Relaxed surfaces of SrCrO4 (P21/m)

Miller indices refer to the conventional cell with roughly a = 4.6 Å, b = 5.4 Å, c = 7.0 Å, beta = 96.8°. A slab's termination, or an adsorbate's site, needn't be the most stable one. Unless it was free, the lattice is the bulk crystal's, which may come from another functional.

A (110) slab (8 Cr, 32 O and 8 Sr atoms), relaxed in r2SCAN+rVV10:
48
Lattice="7.0055 0 0 -0.5372 7.0401 0 0 0 29.4022" pbc="T T F"
O 4.716 1.063 7.758
O 5.448 3.562 8.506
O 0.604 0.315 8.807
Cr 4.537 2.218 8.865
O 2.959 2.577 9.066
Sr 4.846 6.029 9.288
O 2.416 6.153 9.458
Sr 0.606 2.764 9.849
Cr 0.941 6.597 9.967
O 5.258 1.564 10.236
O 0.06 5.255 10.412
O 1.516 0.581 11.242
O 4.057 4.037 11.203
O 4.744 6.463 11.941
O 0.087 3.19 12.257
Cr 3.919 5.096 12.42
Sr 4.81 1.85 12.69
O 2.361 5.367 12.753
Sr 0.004 5.787 13.177
O 2.466 2.285 13.253
Cr 0.897 2.528 13.551
O 4.763 4.463 13.699
O 0.081 1.137 13.926
O 3.625 7.021 14.605
O 0.695 3.546 14.798
O 4.776 2.39 15.476
O -0.444 6.103 15.703
Cr 3.959 0.999 15.852
O 2.391 1.242 16.15
Sr 4.316 4.78 16.225
O 1.959 5.2 16.649
Sr 0.047 1.677 16.712
Cr 0.401 5.47 16.983
O 4.77 0.337 17.145
O 6.581 4.103 17.461
O 3.341 2.946 18.161
O 0.262 6.53 18.199
O 4.26 5.312 18.991
O 6.604 1.963 19.166
Cr 3.379 3.97 19.435
Sr 4.251 0.762 19.553
O 1.904 4.414 19.944
Sr 6.479 4.538 20.115
O 1.897 0.95 20.336
Cr 0.32 1.309 20.537
O 4.253 3.212 20.596
O 5.877 7.004 20.896
O 0.141 2.464 21.645

A (110) slab (12 Cr, 48 O and 12 Sr atoms), relaxed in r2SCAN+rVV10 with the first 24 atoms held:
72
Lattice="7.0055 0 0 -0.5372 7.0401 0 0 0 36.3442" pbc="T T F"
O 0.742 3.573 14.76
O 4.766 2.371 15.448
O -0.446 6.115 15.713
Cr 3.939 0.996 15.876
O 2.376 1.261 16.189
Sr 4.303 4.784 16.192
Sr 0.017 1.677 16.681
O 1.943 5.2 16.684
Cr 0.38 5.465 16.997
O 4.766 0.346 17.16
O 6.559 4.09 17.425
O 3.577 2.888 18.113
O 0.205 6.508 18.231
O 4.229 5.305 18.919
O 6.559 2.009 19.184
Cr 3.402 3.931 19.347
Sr 4.303 0.678 19.663
O 1.839 4.196 19.66
O 1.943 1.094 20.155
Sr 6.485 4.612 20.152
Cr 0.38 1.359 20.468
O 4.229 3.281 20.631
O 6.022 7.025 20.896
O 3.04 5.822 21.584
O 4.715 1.052 7.756
O 5.449 3.552 8.493
O 0.613 0.308 8.803
Cr 4.538 2.21 8.861
O 2.962 2.571 9.066
Sr 4.855 6.024 9.279
O 2.427 6.155 9.465
Sr 0.606 2.756 9.83
Cr 0.947 6.59 9.966
O 5.262 1.56 10.233
O 0.069 5.244 10.403
O 1.509 0.568 11.245
O 4.098 4.043 11.189
O 4.769 6.47 11.948
O 0.104 3.177 12.24
Cr 3.951 5.095 12.41
Sr 4.829 1.843 12.698
O 2.39 5.355 12.739
O 2.485 2.271 13.226
Sr 0.037 5.79 13.183
Cr 0.922 2.529 13.533
O 4.794 4.459 13.691
O 0.099 1.148 13.939
O 3.578 6.994 14.642
O 0.204 2.402 21.702
O 4.221 1.208 22.405
O 5.994 4.936 22.654
Cr 2.861 6.867 22.811
O 1.835 0.085 23.118
Sr 3.745 3.606 23.161
Sr 6.496 0.512 23.646
O 1.392 4.041 23.606
Cr -0.168 4.301 23.934
O 3.678 6.219 24.105
O 6.019 2.926 24.396
O 2.811 1.787 25.099
O -0.316 5.353 25.155
O 3.713 4.151 25.941
O 6.064 0.796 26.112
Cr 2.836 2.806 26.378
Sr 3.177 6.64 26.514
O 1.356 3.241 26.879
Sr 5.933 3.371 27.065
O 0.821 6.825 27.278
Cr 6.787 0.145 27.483
O 3.707 2.048 27.541
O 5.339 5.843 27.851
O 6.61 1.304 28.588
